Relaxed crystal structures

ZrTiTe4 (P2/m), relaxed in r2SCAN+D4:
{"group": "P2/m", "cell": {"a": 6.763, "b": 3.901, "c": 6.727, "beta": 90.02}, "sites": [["Zr", "1a", 0, 0, 0], ["Ti", "1e", 0.5, 0.5, 0], ["Te", "2m", 0.344, 0, 0.2524], ["Te", "2n", 0.1769, 0.5, 0.7384]]}

Bi2Te (P-3m1), relaxed in r2SCAN+D4:
{"group": "P-3m1", "cell": {"a": 4.467, "c": 18.458}, "sites": [["Te", "1a", 0, 0, 0], ["Bi", "2d", "1/3", "2/3", 0.1081], ["Te", "2d", "2/3", "1/3", 0.1995], ["Bi", "2c", 0, 0, 0.3414], ["Bi", "2d", "1/3", "2/3", 0.4299]]}

SiTe2 (P-3m1), relaxed in r2SCAN+D4:
{"group": "P-3m1", "cell": {"a": 3.788, "c": 6.782}, "sites": [["Si", "1a", 0, 0, 0], ["Te", "2d", "1/3", "2/3", 0.2366]]}

Ta2Te (P4/mmm), relaxed in r2SCAN+D4:
{"group": "P4/mmm", "cell": {"a": 3.458, "c": 21.932}, "sites": [["Ta", "1a", 0, 0, 0], ["Ta", "2h", 0.5, 0.5, 0.0711], ["Ta", "2g", 0, 0, 0.1401], ["Te", "2h", 0.5, 0.5, 0.2102], ["Te", "2g", 0, 0, 0.3621], ["Ta", "2h", 0.5, 0.5, 0.432], ["Ta", "1b", 0, 0, 0.5]]}

Nb2Te (P4/mmm), relaxed in r2SCAN+D4:
{"group": "P4/mmm", "cell": {"a": 3.475, "c": 21.806}, "sites": [["Nb", "1a", 0, 0, 0], ["Nb", "2h", 0.5, 0.5, 0.072], ["Nb", "2g", 0, 0, 0.1429], ["Te", "2h", 0.5, 0.5, 0.211], ["Te", "2g", 0, 0, 0.3624], ["Nb", "2h", 0.5, 0.5, 0.431], ["Nb", "1b", 0, 0, 0.5]]}

Nb2Te (P4/mmm), relaxed in LDA:
{"group": "P4/mmm", "cell": {"a": 3.415, "c": 21.248}, "sites": [["Nb", "1a", 0, 0, 0], ["Nb", "2h", 0.5, 0.5, 0.0729], ["Nb", "2g", 0, 0, 0.1445], ["Te", "2h", 0.5, 0.5, 0.2148], ["Te", "2g", 0, 0, 0.3595], ["Nb", "2h", 0.5, 0.5, 0.4301], ["Nb", "1b", 0, 0, 0.5]]}
